Relaxed structures: I4/mmm K2HgO2(110) on P3221 SiO2(10-10)

2 cells of K2HgO2(110) on 3 of SiO2(10-10), with [1-10] along [0001]; the film is strained by +4.5% and −1.3% in the plane and −1.5% along its normal. The learned potential PET-MAD placed the film on the substrate, for up to three pairs of terminations. DFT then relaxed up to 6 Å on each side of the interface, with the rest of the substrate held and the rest of the film rigid, and the same atoms of each slab alone.

The interface (14 Hg, 28 K, 118 O and 45 Si atoms), relaxed in r2SCAN+rVV10:
205
Lattice="0 5.3827 0 -14.622 0 0 0 0 53.76" pbc="T T F"
O -10.149 4.505 7.325
O -5.275 4.505 7.325
O -0.401 4.505 7.325
Si -9.779 3.753 8.576
Si -4.905 3.753 8.576
Si -0.031 3.753 8.576
O -10.487 2.419 9.118
O -5.613 2.419 9.118
O -0.739 2.419 9.118
O -13.547 4.196 9.672
O -8.673 4.196 9.672
O -3.799 4.196 9.672
O -12.494 1.178 10.262
O -7.62 1.178 10.262
O -2.746 1.178 10.262
Si -11.027 1.794 10.508
Si -6.153 1.794 10.508
Si -1.279 1.794 10.508
Si -13.462 5.38 10.784
Si -8.588 5.38 10.784
Si -3.714 5.38 10.784
O -10.067 0.599 11.014
O -5.193 0.599 11.014
O -0.319 0.599 11.014
O -11.06 2.972 11.61
O -6.186 2.972 11.61
O -1.312 2.972 11.61
O -12.926 4.76 12.167
O -8.052 4.76 12.167
O -3.178 4.76 12.167
Si -12.003 3.579 12.771
Si -7.129 3.579 12.771
Si -2.255 3.579 12.771
O -12.946 2.396 13.335
O -8.072 2.396 13.335
O -3.198 2.396 13.335
O -11.078 4.193 13.935
O -6.204 4.193 13.935
O -1.33 4.193 13.935
O -10.093 1.19 14.504
O -5.219 1.19 14.504
O -0.345 1.19 14.504
Si -13.49 1.794 14.729
Si -8.616 1.794 14.729
Si -3.742 1.794 14.729
Si -11.053 0 15.03
Si -6.179 0 15.03
Si -1.305 0 15.03
O -12.53 0.604 15.255
O -7.656 0.604 15.255
O -2.782 0.604 15.255
O -13.515 2.984 15.824
O -8.641 2.984 15.824
O -3.767 2.984 15.824
O -10.51 4.779 16.422
O -5.636 4.779 16.422
O -0.762 4.779 16.422
Si -14.449 3.588 16.99
Si -9.575 3.588 16.99
Si -4.701 3.588 16.99
O -10.51 2.398 17.558
O -5.636 2.398 17.558
O -0.762 2.398 17.558
O -13.515 4.193 18.156
O -8.641 4.193 18.156
O -3.767 4.193 18.156
O -12.53 1.19 18.725
O -7.656 1.19 18.725
O -2.782 1.19 18.725
Si -11.053 1.794 18.951
Si -6.179 1.794 18.951
Si -1.305 1.794 18.951
Si -13.49 0 19.251
Si -8.616 0 19.251
Si -3.742 0 19.251
O -10.093 0.604 19.477
O -5.219 0.604 19.477
O -0.345 0.604 19.477
O -11.078 2.984 20.045
O -6.204 2.984 20.045
O -1.33 2.984 20.045
O -12.947 4.779 20.643
O -8.073 4.779 20.643
O -3.199 4.779 20.643
Si -12.012 3.588 21.211
Si -7.138 3.588 21.211
Si -2.264 3.588 21.211
O -12.947 2.398 21.779
O -8.073 2.398 21.779
O -3.199 2.398 21.779
O -11.078 4.193 22.377
O -6.204 4.193 22.377
O -1.33 4.193 22.377
O -10.093 1.19 22.946
O -5.219 1.19 22.946
O -0.345 1.19 22.946
Si -13.49 1.794 23.172
Si -8.616 1.794 23.172
Si -3.742 1.794 23.172
Si -1.301 0.003 23.466
Si -11.06 5.352 23.486
Si -6.174 5.38 23.481
O -12.516 0.618 23.704
O -7.65 0.627 23.738
O -2.779 0.601 23.695
O -8.556 3.139 24.119
O -13.586 2.908 24.346
O -3.754 2.983 24.265
O -10.685 4.536 24.838
O -0.699 4.826 24.85
O -5.614 4.773 24.865
Si -4.722 3.543 25.429
Si -9.448 3.627 25.391
Si -14.498 3.595 25.486
O -5.692 2.346 25.92
O -9.734 2.109 25.999
O -0.981 2.6 26.126
O -8.747 4.769 26.35
O -3.791 4.091 26.643
O -13.498 4.087 26.675
Si -9.035 0.917 26.892
O -2.953 1.102 27.109
Si -1.492 1.74 27.391
O -0.475 0.46 27.495
O -7.663 1.504 27.46
Si -6.104 1.978 27.464
Si -3.906 5.299 27.705
O -5.371 0.553 27.878
Si -13.676 5.147 27.87
O -12.584 0.929 28.035
O -11.22 3.298 28.081
O -10.026 0.779 28.183
Si -11.283 1.81 28.513
O -5.747 3.112 28.471
O -1.491 2.424 28.835
O -3.447 4.937 29.261
O -13.948 4.582 29.419
Hg -1.44 4.632 29.458
K -7.094 4.753 29.66
K -3.966 2.256 29.965
O -11.296 1.74 30.215
K -13.976 2.01 30.183
K -11.253 4.527 30.211
Hg -9.254 1.908 30.586
O -7.371 2.016 30.795
O -3.553 2.128 32.84
K -4.221 4.798 32.842
O -14.221 1.974 32.883
Hg -1.586 2.049 32.884
O -10.864 4.69 32.924
K -11.417 1.997 32.996
K -6.357 2.014 33.019
K -13.662 4.675 32.958
Hg -8.855 4.688 32.979
O -6.882 4.686 33.06
O -6.919 1.857 35.623
K -13.718 1.965 35.621
Hg -8.902 2.03 35.622
K -4.08 2.085 35.622
O -10.884 2.195 35.619
O -14.23 4.548 35.623
K -6.407 4.657 35.621
Hg -1.591 4.721 35.622
K -11.391 4.777 35.622
O -3.573 4.886 35.619
O -14.23 1.857 38.309
K -6.407 1.965 38.307
Hg -1.591 2.03 38.308
K -11.391 2.085 38.309
O -3.573 2.195 38.306
O -6.919 4.548 38.309
K -13.718 4.657 38.307
Hg -8.902 4.721 38.308
K -4.08 4.777 38.309
O -10.884 4.886 38.306
O -6.919 1.857 40.995
K -13.718 1.965 40.993
Hg -8.902 2.03 40.994
K -4.08 2.085 40.995
O -10.884 2.195 40.992
O -14.23 4.548 40.995
K -6.407 4.657 40.993
Hg -1.591 4.721 40.994
K -11.391 4.777 40.995
O -3.573 4.886 40.992
O -14.219 1.989 43.711
K -6.411 1.992 43.675
Hg -1.588 2.032 43.709
K -11.383 2.066 43.678
O -3.577 2.071 43.711
K -13.722 4.684 43.675
Hg -8.899 4.724 43.709
O -6.908 4.68 43.711
O -10.888 4.762 43.711
K -4.072 4.758 43.678
K -13.682 2.014 46.392
O -10.877 2.044 46.351
Hg -8.892 2.034 46.351
O -6.906 2.014 46.353
K -4.11 2.045 46.397
O -14.217 4.705 46.353
K -11.421 4.737 46.397
K -6.371 4.706 46.392
O -3.566 4.736 46.351
Hg -1.581 4.726 46.351

The strained slab of I4/mmm K2HgO2(110) alone (14 Hg, 28 K and 28 O atoms), relaxed in r2SCAN+rVV10:
70
Lattice="0 5.3827 0 -14.622 0 0 0 0 30.24" pbc="T T F"
K -6.349 4.709 7.05
K -13.662 2.019 7.051
Hg -8.894 2.032 7.101
O -6.911 2.012 7.098
K -4.125 2.044 7.052
O -10.876 2.051 7.097
O -14.223 4.704 7.099
K -11.436 4.737 7.053
O -3.566 4.741 7.097
Hg -1.584 4.723 7.102
O -14.218 1.987 9.723
Hg -1.58 2.031 9.723
O -3.565 2.075 9.723
Hg -8.889 4.722 9.723
O -6.905 4.678 9.723
O -10.874 4.767 9.723
K -6.414 1.997 9.757
K -11.365 2.065 9.756
K -13.725 4.688 9.758
K -4.06 4.756 9.757
O -6.907 1.861 12.435
K -13.706 1.97 12.434
Hg -8.89 2.034 12.434
K -4.068 2.09 12.435
O -10.872 2.2 12.432
O -14.218 4.552 12.435
K -6.395 4.661 12.434
Hg -1.579 4.726 12.434
K -11.379 4.781 12.435
O -3.561 4.891 12.432
O -14.218 1.861 15.122
K -6.395 1.97 15.12
Hg -1.579 2.034 15.121
K -11.379 2.09 15.122
O -3.561 2.2 15.118
O -6.907 4.552 15.122
K -13.706 4.661 15.12
Hg -8.89 4.726 15.121
K -4.068 4.781 15.122
O -10.872 4.891 15.118
O -6.907 1.861 17.808
K -13.706 1.97 17.806
Hg -8.89 2.034 17.807
K -4.068 2.09 17.808
O -10.872 2.2 17.805
O -14.218 4.552 17.808
K -6.395 4.661 17.806
Hg -1.579 4.726 17.807
K -11.379 4.781 17.808
O -3.561 4.891 17.805
O -14.207 1.993 20.524
K -6.399 1.997 20.488
Hg -1.576 2.037 20.522
K -11.371 2.071 20.49
O -3.565 2.075 20.524
K -13.71 4.688 20.488
Hg -8.887 4.728 20.522
O -6.896 4.685 20.524
O -10.876 4.767 20.524
K -4.06 4.762 20.49
K -13.67 2.019 23.205
O -10.865 2.049 23.164
Hg -8.88 2.039 23.163
O -6.894 2.018 23.166
K -4.098 2.05 23.21
O -14.205 4.709 23.166
K -11.409 4.741 23.21
K -6.359 4.71 23.205
O -3.554 4.74 23.164
Hg -1.569 4.73 23.163

The interface (14 Hg, 28 K, 118 O and 45 Si atoms), relaxed in r2SCAN+rVV10:
205
Lattice="0 5.3827 0 -14.622 0 0 0 0 51.84" pbc="T T F"
O -13.638 3.945 6.755
O -8.764 3.945 6.755
O -3.89 3.945 6.755
O -11.87 0.761 6.994
O -6.996 0.761 6.994
O -2.122 0.761 6.994
Si -13.154 5.165 7.544
Si -8.28 5.165 7.544
Si -3.406 5.165 7.544
Si -10.784 1.584 7.762
Si -5.91 1.584 7.762
Si -1.036 1.584 7.762
O -14.216 1.032 7.851
O -9.342 1.032 7.851
O -4.468 1.032 7.851
O -11.064 2.802 8.707
O -6.19 2.802 8.707
O -1.316 2.802 8.707
O -12.652 4.863 9.109
O -7.778 4.863 9.109
O -2.904 4.863 9.109
Si -11.986 3.586 9.804
Si -7.112 3.586 9.804
Si -2.238 3.586 9.804
O -12.996 2.469 10.379
O -8.122 2.469 10.379
O -3.248 2.469 10.379
O -11.05 4.16 10.99
O -6.176 4.16 10.99
O -1.302 4.16 10.99
O -10.09 1.18 11.513
O -5.216 1.18 11.513
O -0.342 1.18 11.513
Si -13.493 1.802 11.758
Si -8.619 1.802 11.758
Si -3.745 1.802 11.758
Si -11.053 0 12.059
Si -6.179 0 12.059
Si -1.305 0 12.059
O -12.53 0.604 12.285
O -7.656 0.604 12.285
O -2.782 0.604 12.285
O -13.515 2.984 12.853
O -8.641 2.984 12.853
O -3.767 2.984 12.853
O -10.51 4.779 13.451
O -5.636 4.779 13.451
O -0.762 4.779 13.451
Si -14.449 3.588 14.02
Si -9.575 3.588 14.02
Si -4.701 3.588 14.02
O -10.51 2.398 14.588
O -5.636 2.398 14.588
O -0.762 2.398 14.588
O -13.515 4.193 15.186
O -8.641 4.193 15.186
O -3.767 4.193 15.186
O -12.53 1.19 15.754
O -7.656 1.19 15.754
O -2.782 1.19 15.754
Si -11.053 1.794 15.98
Si -6.179 1.794 15.98
Si -1.305 1.794 15.98
Si -13.49 0 16.28
Si -8.616 0 16.28
Si -3.742 0 16.28
O -10.093 0.604 16.506
O -5.219 0.604 16.506
O -0.345 0.604 16.506
O -11.078 2.984 17.074
O -6.204 2.984 17.074
O -1.33 2.984 17.074
O -12.947 4.779 17.672
O -8.073 4.779 17.672
O -3.199 4.779 17.672
Si -12.012 3.588 18.241
Si -7.138 3.588 18.241
Si -2.264 3.588 18.241
O -12.947 2.398 18.809
O -8.073 2.398 18.809
O -3.199 2.398 18.809
O -11.078 4.193 19.407
O -6.204 4.193 19.407
O -1.33 4.193 19.407
O -10.093 1.19 19.975
O -5.219 1.19 19.975
O -0.345 1.19 19.975
Si -13.49 1.794 20.201
Si -8.616 1.794 20.201
Si -3.742 1.794 20.201
Si -11.053 0 20.501
Si -6.179 0 20.501
Si -1.305 0 20.501
O -12.53 0.604 20.727
O -7.656 0.604 20.727
O -2.782 0.604 20.727
O -13.515 2.984 21.295
O -8.641 2.984 21.295
O -3.767 2.984 21.295
O -10.509 4.782 21.896
O -5.623 4.784 21.886
O -0.742 4.796 21.893
Si -14.417 3.624 22.47
Si -9.574 3.584 22.454
Si -4.686 3.603 22.478
O -10.512 2.35 22.928
O -5.645 2.466 23.105
O -0.714 2.515 23.189
O -3.699 4.212 23.594
O -13.42 4.271 23.569
O -8.699 4.13 23.685
O -7.693 1.133 24.078
O -2.751 1.186 24.114
O -12.552 1.312 24.184
Si -11.015 1.796 24.34
Si -6.234 1.752 24.429
Si -1.319 1.8 24.501
Si -13.469 0.079 24.647
Si -3.746 0.038 24.687
Si -8.621 5.372 24.733
O -5.282 0.499 24.81
O -10.132 0.581 24.906
O -0.336 0.585 24.935
O -11.079 3.09 25.337
O -6.423 2.812 25.63
O -1.385 2.812 25.789
O -8.027 4.819 26.129
O -3.165 4.758 26.052
O -12.882 4.881 26.054
O -3.865 2.106 26.458
Si -12.038 3.606 26.478
Si -2.776 3.243 26.564
Si -7.582 3.311 26.672
O -8.791 2.367 26.931
O -12.347 2.874 27.777
Hg -4.83 3.423 28.217
O -2.663 3.478 28.225
O -6.835 3.573 28.165
K -2.332 0.684 28.468
K -8.073 0.557 28.583
K -0.024 3.214 28.873
O -10.563 0.162 29.095
Hg -12.532 0.38 29.125
O -14.508 0.537 29.083
K -10.168 2.911 29.079
O -3.202 0.539 31.276
Hg -5.18 0.571 31.314
O -7.161 0.606 31.371
K -2.562 3.233 31.45
K -10.019 0.398 31.621
K -0.337 0.551 31.599
O -14.458 3.254 31.632
K -7.674 3.276 31.551
O -10.484 3.063 31.711
Hg -12.472 3.164 31.671
O -10.469 0.348 34.243
Hg -12.452 0.521 34.242
K -2.646 0.457 34.241
K -7.629 0.577 34.243
O -14.434 0.687 34.24
O -3.158 3.04 34.243
K -9.957 3.148 34.241
Hg -5.141 3.213 34.242
K -0.318 3.268 34.243
O -7.123 3.378 34.24
O -3.158 0.348 36.929
K -9.957 0.457 36.927
Hg -5.141 0.521 36.928
K -0.318 0.577 36.929
O -7.123 0.687 36.926
O -10.469 3.04 36.929
K -2.646 3.148 36.927
Hg -12.452 3.213 36.928
K -7.629 3.268 36.929
O -14.434 3.378 36.926
O -10.469 0.348 39.615
Hg -12.452 0.521 39.614
K -2.646 0.457 39.614
K -7.629 0.577 39.615
O -14.434 0.687 39.612
O -3.158 3.04 39.615
K -9.957 3.148 39.614
Hg -5.141 3.213 39.614
K -0.318 3.268 39.615
O -7.123 3.378 39.612
K -9.961 0.484 42.295
Hg -5.138 0.524 42.33
O -3.147 0.48 42.332
O -7.127 0.563 42.332
K -0.311 0.558 42.298
Hg -12.448 3.215 42.33
O -10.458 3.172 42.332
K -7.622 3.249 42.298
K -2.65 3.175 42.295
O -14.438 3.254 42.332
O -14.427 0.536 44.972
Hg -12.442 0.526 44.971
O -10.456 0.505 44.974
K -7.659 0.537 45.018
K -2.61 0.506 45.012
K -9.921 3.197 45.012
O -7.116 3.227 44.972
Hg -5.131 3.218 44.971
O -3.145 3.197 44.974
K -0.348 3.228 45.018
